Relaxed crystal structures

GaTe (C2/m), relaxed in HSE06:
{"group": "C2/m", "cell": {"a": 18.776, "b": 4.109, "c": 11.065, "beta": 109.55}, "sites": [["Ga", "4i", 0.141, 0, 0.9134], ["Ga", "4i", 0.2358, 0, 0.8068], ["Ga", "4i", 0.5621, 0, 0.5849], ["Te", "4i", 0.5473, 0, 0.8187], ["Te", "4i", 0.1487, 0, 0.5613], ["Te", "4i", 0.1689, 0, 0.1649]]}

BSe (R-3m), relaxed in HSE06:
{"group": "R-3m", "cell": {"a": 3.247, "c": 24.274}, "sites": [["B", "6c", 0, 0, 0.0347], ["Se", "6c", 0, 0, 0.2611]]}

BTe (C2/m), relaxed in HSE06:
{"group": "C2/m", "cell": {"a": 17.425, "b": 3.56, "c": 10.126, "beta": 116.12}, "sites": [["B", "4i", 0.0499, 0, 0.0709], ["B", "4i", 0.2866, 0, 0.6879], ["B", "4i", 0.3556, 0, 0.6122], ["Te", "4i", 0.053, 0, 0.3004], ["Te", "4i", 0.3037, 0, 0.364], ["Te", "4i", 0.3692, 0, 0.9346]]}

BS (R-3m), relaxed in HSE06:
{"group": "R-3m", "cell": {"a": 3.041, "c": 24.027}, "sites": [["B", "6c", 0, 0, 0.0354], ["S", "6c", 0, 0, 0.2635]]}

BSe (P63/mmc), relaxed in HSE06:
{"group": "P6_3/mmc", "cell": {"a": 3.232, "c": 16.377}, "sites": [["B", "4f", "1/3", "2/3", 0.1977], ["Se", "4f", "1/3", "2/3", 0.6413]]}

BSe (P-3m1), relaxed in HSE06:
{"group": "P-3m1", "cell": {"a": 3.249, "c": 8.228}, "sites": [["B", "2c", 0, 0, 0.1024], ["Se", "2d", "1/3", "2/3", 0.2129]]}

BSe (C2/m), relaxed in HSE06:
{"group": "C2/m", "cell": {"a": 16.963, "b": 3.243, "c": 9.627, "beta": 118.75}, "sites": [["B", "4i", 0.0534, 0, 0.0774], ["B", "4i", 0.2841, 0, 0.6864], ["B", "4i", 0.3541, 0, 0.6075], ["Se", "4i", 0.0585, 0, 0.3006], ["Se", "4i", 0.3017, 0, 0.3648], ["Se", "4i", 0.3711, 0, 0.9276]]}
